Relaxed surfaces of Cu3SbTe4 (I-42m)

Miller indices refer to the conventional cell with roughly a = 6.1 Å, c = 12.2 Å. A slab's termination, or an adsorbate's site, needn't be the most stable one. Unless it was free, the lattice is the bulk crystal's, which may come from another functional.

A (112) slab (9 Cu, 3 Sb and 12 Te atoms), relaxed in r2SCAN+rVV10 with the first 8 atoms held:
24
Lattice="7.3665 0 0 0 8.5548 0 0 0 22.1919" pbc="T T F"
Te 1.071 1.965 10.622
Te 5.07 4.277 10.634
Te 1.071 6.59 10.622
Te 4.868 0 10.917
Cu 2.399 0 11.569
Cu 6.082 2.139 11.569
Sb 2.399 4.277 11.569
Cu 6.082 6.416 11.569
Te 3.535 2.27 7.121
Te 3.535 6.285 7.121
Te 0.124 0 7.215
Te 7.294 4.277 7.457
Sb 4.835 0 8.1
Cu 1.16 2.169 8.079
Cu 4.839 4.277 8.074
Cu 1.16 6.385 8.079
Te 2.343 0 14.137
Te 5.972 2.181 14.119
Te 5.972 6.374 14.119
Cu 3.538 2.115 14.548
Cu 7.25 4.277 14.506
Cu 3.538 6.439 14.548
Te 2.349 4.277 14.565
Sb 7.212 0 15.419

A (102) slab (15 Cu, 5 Sb and 20 Te atoms), relaxed in r2SCAN+rVV10:
40
Lattice="6.0491 0 0 0 17.0366 0 0 0 23.1582" pbc="T T F"
Te 4.444 2.137 7.246
Sb 0.282 4.202 7.167
Te 4.575 10.537 7.165
Te 4.455 6.27 7.29
Te 4.719 14.952 7.292
Cu 5.706 0.093 7.93
Cu 5.637 8.381 7.909
Cu 5.568 12.719 7.887
Cu 3.216 14.9 9.305
Te 1.755 17.018 9.281
Cu 3.136 2.162 9.43
Sb 3.022 10.573 9.446
Te 1.478 12.999 9.39
Cu 3.143 6.191 9.465
Te 1.509 8.171 9.459
Te 1.585 4.18 9.688
Te 4.733 6.302 11.453
Cu 0.029 12.727 11.459
Te 4.435 2.219 11.605
Cu 0.104 8.445 11.579
Te 4.435 14.671 11.553
Sb 0.081 16.963 11.579
Cu 0.029 4.163 11.699
Te 4.733 10.588 11.705
Te 1.585 12.71 13.471
Sb 3.022 6.317 13.712
Te 1.509 8.72 13.699
Cu 3.143 10.699 13.693
Cu 3.136 14.729 13.728
Te 1.478 3.891 13.768
Cu 3.216 1.99 13.853
Te 1.755 16.909 13.877
Cu 5.637 8.509 15.25
Cu 5.706 16.797 15.228
Cu 5.568 4.171 15.272
Te 4.719 1.938 15.866
Te 4.455 10.62 15.868
Te 4.444 14.754 15.912
Te 4.575 6.354 15.994
Sb 0.282 12.689 15.991

A (110) slab (9 Cu, 3 Sb and 12 Te atoms), relaxed in r2SCAN+rVV10 with the first 8 atoms held:
24
Lattice="7.3665 0 0 -2.3991 6.9649 0 0 0 25.1474" pbc="T T F"
Sb 0 0 11.417
Te 0.015 2.83 11.417
Cu 2.484 3.482 11.417
Te 2.297 6.029 11.417
Te 3.812 2.535 13.382
Cu 3.683 0 13.556
Cu -1.2 3.482 13.556
Te -1.071 6.018 13.73
Sb 2.646 3.367 6.967
Te -0.081 2.664 7.088
Te 2.422 6.174 7.088
Cu 7.021 0.246 7.751
Te -1.025 5.985 9.127
Cu 3.731 0.002 9.243
Cu 6.181 3.436 9.243
Te 3.768 2.567 9.431
Te -0.165 2.456 15.636
Te 2.592 6.321 15.636
Sb 2.48 3.485 15.703
Cu -2.28 6.88 15.851
Cu 3.349 0.244 17.265
Cu 5.827 3.718 17.265
Te -1.117 6.051 17.903
Te 3.723 2.599 18.007

A (111) slab (18 Cu, 6 Sb and 24 Te atoms), relaxed in r2SCAN+rVV10 with the first 19 atoms held:
48
Lattice="8.5548 0 0 -4.2774 12.7347 0 0 0 25.9827" pbc="T T F"
Cu 0 7.086 10.785
Sb 4.277 7.086 10.785
Te 4.277 2.313 11.169
Te 0 2.196 11.497
Cu 2.139 3.543 11.792
Cu 6.416 3.543 11.792
Te -2.313 11.198 12.252
Te 2.313 11.198 12.252
Cu 0 0 12.799
Sb 4.277 0 12.799
Te 0 7.962 13.183
Te 4.277 7.845 13.511
Cu -2.139 9.192 13.807
Cu 2.139 9.192 13.807
Te 2.313 4.113 14.266
Te 6.242 4.113 14.266
Sb 0 5.649 14.814
Cu 4.277 5.649 14.814
Te 0 0.876 15.198
Te 0 3.515 7.137
Te 4.277 3.443 7.31
Cu 2.138 4.305 8.133
Cu 6.416 4.305 8.133
Te -1.97 12.546 8.233
Te 1.97 12.546 8.233
Cu 4.277 1.373 8.742
Sb 0 1.281 8.798
Te 4.277 9.358 9.203
Te 0 9.231 9.462
Cu -2.107 10.553 9.803
Cu 2.107 10.553 9.803
Te 1.949 5.554 10.257
Te 6.606 5.554 10.257
Te 4.277 0.865 15.509
Cu 2.11 2.159 15.883
Cu 6.445 2.159 15.883
Cu 0 11.22 16.217
Te -2.1 9.868 16.281
Te 2.1 9.868 16.281
Sb 4.277 11.525 17.099
Te 4.277 6.32 17.271
Cu -2.141 7.577 17.265
Cu 2.141 7.577 17.265
Te 0 6.342 17.604
Cu 0 3.881 18.162
Te 2.118 2.539 18.389
Te 6.437 2.539 18.389
Sb 4.277 4.179 19.13

A (213) slab (15 Cu, 5 Sb and 20 Te atoms), relaxed in r2SCAN+rVV10 with the first 15 atoms held:
40
Lattice="7.3665 0 0 2.4837 13.2963 0 0 0 24.9923" pbc="T T F"
Cu 3.683 10.32 10.57
Te 3.555 1.568 10.822
Sb 7.366 12.384 11.131
Te 7.352 3.387 11.621
Cu 1.2 1.152 11.691
Te 3.555 5.36 11.851
Cu 4.883 3.216 12.251
Te 7.554 7.589 12.468
Cu 1.2 5.28 12.811
Te 3.555 9.824 13.063
Sb 4.883 7.344 13.371
Cu 8.566 9.408 13.931
Te 7.352 11.643 13.862
Te 1.071 0.32 14.092
Cu 4.883 11.472 14.491
Te 2.609 0.197 6.813
Te 6.082 2.18 7.408
Cu 0.48 0.493 8.036
Te 2.699 4.329 8.082
Cu 3.655 1.965 8.297
Te 6.045 6.535 8.478
Cu 4.548 11.858 8.581
Sb 7.392 4.131 8.886
Te 2.524 8.452 9.262
Cu 3.694 6.228 9.454
Te 6.123 10.279 9.698
Cu 7.508 8.017 9.947
Te 2.679 12.64 10.266
Te 4.896 2.415 14.693
Cu 6.114 0.179 15.101
Te 1.131 4.559 15.278
Cu 6.016 4.447 15.579
Sb 2.364 2.068 15.906
Cu 2.41 6.538 16.103
Te 4.898 6.6 16.17
Te 8.471 8.637 16.348
Cu 5.981 8.818 16.639
Te 4.966 11.038 17.006
Te 8.341 12.802 17.501
Sb 2.389 10.538 18.063

A (211) slab (12 Cu, 4 Sb and 16 Te atoms), relaxed in r2SCAN+rVV10 with the first 12 atoms held:
32
Lattice="7.3665 0 0 -0.0845 11.289 0 0 0 24.374" pbc="T T F"
Cu 1.2 2.412 10.439
Te 6.211 3.223 10.959
Sb 7.282 9.668 11.098
Te 4.611 10.534 11.453
Cu 6.082 5.635 11.758
Te 3.727 6.578 11.956
Cu 4.883 1.602 12.418
Te 2.414 2.206 12.665
Cu 3.599 8.858 13.078
Te 1.243 9.669 13.598
Sb 2.399 4.825 13.737
Te 7.095 5.691 14.092
Te 4.584 0.998 7.309
Te 3.754 8.103 8.065
Cu 6.658 0.268 8.312
Sb 4.958 3.587 8.415
Te 2.236 4.047 8.777
Cu 3.871 10.462 9.009
Te 1.471 0.081 9.392
Cu 2.619 6.439 9.612
Cu 5.103 6.752 9.633
Te 0.165 7.034 10.091
Cu 1.25 0.784 14.434
Te 6.145 1.612 14.681
Cu 5.627 4.007 15.224
Cu 0.113 8.004 15.181
Te 4.977 8.684 15.224
Te 3.508 4.863 16.29
Cu 3.129 7.352 16.299
Sb 5.001 11.116 16.626
Te 2.253 0.211 16.727
Te 1.363 8.785 17.276

A (101) slab (18 Cu, 6 Sb and 24 Te atoms), relaxed in r2SCAN+rVV10 with the first 24 atoms held:
48
Lattice="7.3665 0 0 -2.3991 11.0315 0 0 0 30.9895" pbc="T T F"
Cu 3.683 4.976 11.697
Cu -1.2 10.491 11.697
Te -0.015 1.53 12.541
Te 2.469 7.046 12.541
Cu 4.883 1.118 13.047
Cu 0 6.634 13.047
Te 3.555 3.24 13.553
Te -1.328 8.756 13.553
Cu 1.2 2.777 14.397
Cu 3.683 8.293 14.397
Te 0.187 5.026 15.022
Te 2.671 10.542 15.022
Sb 4.883 4.435 15.748
Sb 0 9.951 15.748
Te 1.071 1.311 16.473
Te 3.555 6.827 16.473
Cu 6.082 0.578 17.098
Cu 1.2 6.094 17.098
Te 4.868 2.649 17.942
Te -0.015 8.164 17.942
Cu 2.399 2.237 18.448
Cu 4.883 7.752 18.448
Te 1.071 4.358 18.954
Te 3.555 9.874 18.954
Te 2.572 0.136 7.195
Te 0.883 8.489 7.733
Cu 0.366 0.456 8.236
Te 6.04 2.27 8.172
Cu 3.682 1.581 9.03
Cu -0.787 7.565 9.343
Te 2.663 3.874 9.579
Te 4.97 9.466 9.675
Sb 0.046 3.339 10.334
Sb 2.312 8.789 10.293
Te 6.063 5.774 11.001
Te 3.572 0.157 11.128
Cu 6.105 3.835 19.891
Cu 1.254 9.254 19.855
Te 4.804 6.035 20.315
Te 2.824 0.633 20.41
Cu 4.628 2.173 21.072
Sb -0.001 0.65 21.188
Sb 2.276 5.207 21.353
Cu 3.199 8.98 21.409
Cu -1.623 7.934 21.632
Te 0.987 7.682 21.882
Te 6.525 3.064 22.386
Te 4.842 9.7 23.163

A (110) slab (18 Cu, 6 Sb and 24 Te atoms), relaxed in r2SCAN+rVV10:
48
Lattice="8.5548 0 0 0 11.9949 0 0 0 27.1121" pbc="T T F"
Sb 4.277 11.88 6.871
Te 2.155 1.705 7.055
Te 6.4 1.705 7.055
Cu 0 0.557 7.653
Te 0 10.364 8.908
Te 4.277 4.281 9.128
Cu 2.123 2.923 9.3
Cu 6.431 2.923 9.3
Te 4.277 10.469 9.329
Te 0 4.278 9.456
Cu 2.118 9.316 9.71
Cu 6.437 9.316 9.71
Cu 0 5.91 11.324
Te 2.302 1.529 11.415
Te 6.253 1.529 11.415
Sb 4.277 5.899 11.386
Te 1.945 7.56 11.444
Te 6.61 7.56 11.444
Sb 0 11.857 11.383
Cu 4.277 11.932 11.432
Te 0 4.314 13.298
Te 4.277 10.296 13.412
Cu 2.11 2.925 13.526
Cu 6.444 2.925 13.526
Cu 2.11 8.923 13.586
Cu 6.444 8.923 13.586
Te 4.277 4.299 13.7
Te 0 10.312 13.814
Te 1.945 1.562 15.668
Te 6.61 1.562 15.668
Sb 0 5.859 15.729
Cu 4.277 5.935 15.681
Te 2.302 7.526 15.697
Te 6.253 7.526 15.697
Sb 4.277 11.896 15.726
Cu 0 11.907 15.788
Cu 2.118 3.319 17.402
Cu 6.437 3.319 17.402
Te 0 10.276 17.656
Te 4.277 4.471 17.783
Cu 2.123 8.921 17.812
Cu 6.431 8.921 17.812
Te 4.277 10.278 17.984
Te 0 4.366 18.204
Cu 0 6.554 19.459
Te 2.155 7.703 20.057
Te 6.4 7.703 20.057
Sb 4.277 5.883 20.241
